Relaxed structures: Pt(001) on Sr-ended SrHfO3(101) (orthorhombic perovskite structure)

The metal film is strained to fit the substrate, and the learned potential PET-MAD placed it. DFT then relaxed the substrate's upper half and the film's two nearest planes, with the rest of the film rigid.

The substrate's slab alone (12 Hf, 36 O and 12 Sr atoms), relaxed in r2SCAN+rVV10:
60
Lattice="0 8.1393 0 -8.1563 0 0 0 0 30.1666" pbc="T T F"
O -6.122 2.038 5.5
O -1.865 6.107 5.634
O -4.033 4.129 5.71
O -4.033 8.087 5.711
Hf -6.05 0.064 5.914
Hf -6.05 4.012 5.914
Hf -2.015 4.103 5.939
Hf -2.015 8.111 5.939
O -8.111 0.047 6.132
O -2.011 2.037 6.118
O -8.111 4.029 6.132
O -6.13 6.108 6.062
Sr -4.105 6.106 7.646
Sr -8.143 6.106 7.68
O -5.844 0.319 7.849
Sr -8.049 2.038 7.774
O -5.843 3.756 7.849
Sr -3.907 2.037 7.861
O -2.255 4.36 7.866
O -2.254 7.851 7.866
O -1.764 2.035 9.518
O -5.722 6.105 9.631
O -8.105 4.385 9.659
O -8.106 7.824 9.66
Hf -6.075 0.005 9.916
Hf -1.977 0.008 9.923
Hf -6.074 4.066 9.916
Hf -1.978 4.063 9.923
O -6.416 2.035 10.115
O -4.029 0.301 10.154
O -4.029 3.768 10.154
O -2.215 6.104 10.237
Sr -4.144 6.105 11.825
Sr -0.018 6.105 11.783
O -1.747 0.316 11.934
O -1.747 3.755 11.934
O -6.29 4.372 11.94
O -6.291 7.838 11.941
Sr -3.909 2.035 11.977
Sr -8.016 2.035 12.051
O -5.757 2.035 13.694
O -1.584 6.105 13.735
O -4.02 4.447 13.787
O -4.02 7.763 13.787
Hf -1.986 0.013 14.013
Hf -6.056 4.091 14.028
Hf -1.986 4.058 14.013
Hf -6.056 8.119 14.028
O -8.094 0.373 14.178
O -2.408 2.035 14.175
O -8.094 3.698 14.178
O -6.368 6.105 14.372
Sr -4.003 6.105 15.809
Sr -0.236 6.105 15.838
Sr -4.096 2.036 15.936
O -5.875 0.348 16.026
Sr -7.787 2.035 15.951
O -5.875 3.724 16.026
O -2.112 4.402 16.007
O -2.112 7.808 16.007

The strained film alone (36 Pt atoms), relaxed in r2SCAN+rVV10:
36
Lattice="0 8.1393 0 -8.1563 0 0 0 0 30.1666" pbc="T T F"
Pt -5.512 1.862 18.142
Pt -2.793 1.862 18.142
Pt -0.075 1.862 18.142
Pt -5.512 4.576 18.142
Pt -2.793 4.576 18.142
Pt -0.075 4.576 18.142
Pt -5.512 7.289 18.142
Pt -2.793 7.289 18.142
Pt -0.075 7.289 18.142
Pt -6.871 0.509 20.124
Pt -4.152 0.509 20.124
Pt -1.434 0.509 20.124
Pt -6.871 3.222 20.124
Pt -4.152 3.222 20.124
Pt -1.434 3.222 20.124
Pt -6.871 5.935 20.124
Pt -4.152 5.935 20.124
Pt -1.434 5.935 20.124
Pt -5.511 1.869 22.128
Pt -2.792 1.869 22.128
Pt -0.073 1.869 22.128
Pt -5.511 4.582 22.128
Pt -2.792 4.582 22.128
Pt -0.073 4.582 22.128
Pt -5.511 7.295 22.128
Pt -2.792 7.295 22.128
Pt -0.073 7.295 22.128
Pt -6.87 0.513 24.091
Pt -4.152 0.513 24.091
Pt -1.433 0.513 24.091
Pt -6.87 3.226 24.091
Pt -4.152 3.226 24.091
Pt -1.433 3.226 24.091
Pt -6.87 5.939 24.091
Pt -4.152 5.939 24.091
Pt -1.433 5.939 24.091
